Relaxed point defects in Bi12SnO20 (I23)

Each is one defect in a periodic cell, named by the atoms that it adds and removes. Nearby atoms may have rearranged, and its site needn't be the most stable one. Unless it was free, the lattice is the bulk crystal's, which may come from another functional.

One O vacancy (Bi24O39Sn2), relaxed in r2SCAN:
65
Lattice="0 0 -10.2597 0 10.2597 0 10.2597 0 0" pbc="T T T"
O 6.561 2.568 -10.11
Bi 1.878 3.288 -10.075
Bi 8.383 6.951 -10.138
O 3.719 7.675 -10.147
O 9.152 1.168 -9.144
O 1.116 9.152 -9.091
O 2.537 5.045 -8.872
O 7.689 5.26 -8.879
Bi 5.365 3.287 -8.511
Bi 4.946 6.967 -8.496
Bi 6.988 10.098 -8.483
Bi 3.288 0.184 -8.382
O 8.351 8.339 -8.351
O 1.997 1.997 -8.263
O 5.283 8.884 -7.759
O 5.045 1.388 -7.722
O 0.149 6.561 -7.692
O 10.206 3.828 -7.625
O 7.148 3.152 -7.109
O 3.151 7.148 -7.108
Bi 0.184 1.878 -6.972
Bi 1.749 5.365 -6.973
Bi 10.093 8.503 -7.002
Bi 8.315 4.989 -6.917
O 7.675 0.112 -6.541
O 2.634 10.206 -6.432
O 6.362 6.214 -6.15
Bi 6.967 1.764 -5.314
Sn 4.963 4.963 -5.296
O 8.89 7.709 -5.291
Bi 3.343 8.315 -5.271
O 1.388 2.537 -5.215
O 8.884 2.5 -4.977
O 1.381 7.689 -5
Bi 6.912 8.275 -5.035
Bi 3.287 1.749 -4.895
O 4.11 6.362 -4.046
O 6.214 4.11 -3.898
O 7.62 10.152 -3.817
O 2.568 0.149 -3.699
Bi 10.098 1.777 -3.272
Bi 1.764 4.946 -3.293
Bi 8.275 5.225 -3.348
Bi 0.122 8.383 -3.308
O 7.105 7.105 -3.155
O 3.152 3.151 -3.112
O 5.26 1.381 -2.571
O 0.112 3.719 -2.585
O 10.152 6.443 -2.64
O 4.969 8.89 -2.551
Bi 5.225 6.912 -1.985
Bi 6.951 0.122 -1.876
O 8.339 1.909 -1.909
Bi 4.989 3.343 -1.944
O 1.909 8.351 -1.921
Bi 3.258 10.093 -1.757
O 7.709 4.969 -1.37
O 2.5 5.283 -1.376
O 1.168 1.116 -1.107
O 9.114 9.114 -1.146
Bi 8.503 3.258 -0.167
Bi 1.777 6.988 -0.162
O 3.828 2.634 -0.054
O 6.443 7.62 -0.108
Sn 10.247 10.247 -0.013
